Relaxed structures: P-3c1 Mg4Nb2O9(0001) on Fm-3m K2Pt(111)

1 cell of Mg4Nb2O9(0001) on 1 of K2Pt(111), with [2-1-10] along [10-1]; the film is strained by +3.1% and +3.1% in the plane and −1.6% along its normal. The learned potential PET-MAD placed the film on the substrate, for up to three pairs of terminations. DFT then relaxed up to 6 Å on each side of the interface, with the rest of the substrate held and the rest of the film rigid, and the same atoms of each slab alone.

The interface (12 K, 12 Mg, 6 Nb, 27 O and 6 Pt atoms), relaxed in r2SCAN+rVV10:
63
Lattice="5.2999 0 0 -2.65 4.5899 0 0 0 57.6" pbc="T T F"
K 0.008 0.014 6.697
Pt 2.655 1.543 7.856
K 0.01 3.073 8.934
K 2.65 1.532 11.087
Pt 0 3.06 12.156
K 0 0 13.237
K 0 3.06 15.401
Pt 0 0 16.483
K 2.65 1.53 17.565
K 0 0 19.728
Pt 2.65 1.53 20.81
K 0 3.06 21.892
K 2.65 1.53 24.056
Pt 0 3.06 25.138
K 2.648 4.589 26.157
K -0.014 3.046 28.421
Pt 2.634 4.575 29.276
K 2.632 1.515 30.435
Mg 2.631 4.575 31.902
O 4.342 1.606 32.481
O 1.697 2.95 32.481
O -0.795 4.578 32.481
Nb -0.019 3.045 33.269
Mg 2.631 1.515 33.874
O 0.747 1.727 34.756
O -1.543 3.041 34.756
O 0.739 4.366 34.755
Mg 2.631 4.575 35.555
Nb -0.019 3.044 36.26
O -0.771 1.46 37.029
O 1.727 3.186 37.029
O -1.013 4.488 37.03
Mg 2.63 1.515 37.94
Mg 2.63 4.575 38.432
O 3.382 0.038 39.342
O 0.977 1.602 39.341
O 3.532 2.905 39.345
Nb -0.02 3.044 40.106
Mg 2.631 1.513 40.84
O -0.768 1.732 41.612
O 1.491 3.05 41.613
O -0.782 4.349 41.611
Mg 2.63 4.574 42.39
Nb -0.02 3.044 43.119
O 0.731 1.462 43.887
O -1.766 3.185 43.883
O 0.973 4.487 43.888
Mg 2.629 1.515 44.796
Mg 2.629 4.575 45.287
O 1.875 0.036 46.198
O 4.284 1.604 46.198
O 1.729 2.903 46.197
Nb -0.019 3.044 46.98
Mg 2.63 1.515 47.624
O 0.761 1.73 48.48
O -1.55 3.023 48.483
O 0.725 4.379 48.482
Mg 2.63 4.571 49.396
Nb -0.02 3.041 49.983
O -0.778 1.494 50.733
O 1.697 3.157 50.733
O -0.979 4.471 50.736
Mg 2.63 1.512 50.913

The strained slab of P-3c1 Mg4Nb2O9(0001) alone (12 Mg, 6 Nb and 27 O atoms), relaxed in r2SCAN+rVV10:
45
Lattice="5.2999 0 0 -2.65 4.5899 0 0 0 32" pbc="T T F"
Mg 2.626 4.573 6.719
O 4.322 1.616 6.873
O 1.689 2.931 6.873
O -0.783 4.583 6.873
Nb -0.024 3.044 7.629
Mg 2.626 1.514 8.193
O 0.725 1.703 9.126
O -1.557 3.065 9.127
O 0.764 4.362 9.126
Mg 2.628 4.574 9.99
Nb -0.021 3.044 10.622
O -0.773 1.46 11.409
O 1.726 3.185 11.409
O -1.015 4.487 11.409
Mg 2.629 1.514 12.32
Mg 2.629 4.574 12.811
O 3.381 0.037 13.722
O 0.975 1.601 13.721
O 3.531 2.905 13.724
Nb -0.021 3.043 14.486
Mg 2.629 1.512 15.22
O -0.769 1.731 15.992
O 1.49 3.049 15.992
O -0.784 4.348 15.991
Mg 2.629 4.573 16.769
Nb -0.021 3.043 17.498
O 0.73 1.461 18.266
O -1.767 3.184 18.263
O 0.971 4.486 18.267
Mg 2.628 1.514 19.176
Mg 2.628 4.574 19.667
O 1.874 0.035 20.578
O 4.283 1.603 20.578
O 1.728 2.903 20.576
Nb -0.02 3.044 21.36
Mg 2.628 1.515 22.004
O 0.76 1.729 22.859
O -1.552 3.022 22.862
O 0.724 4.378 22.861
Mg 2.628 4.571 23.775
Nb -0.022 3.04 24.362
O -0.78 1.494 25.112
O 1.696 3.157 25.113
O -0.981 4.471 25.115
Mg 2.629 1.511 25.293
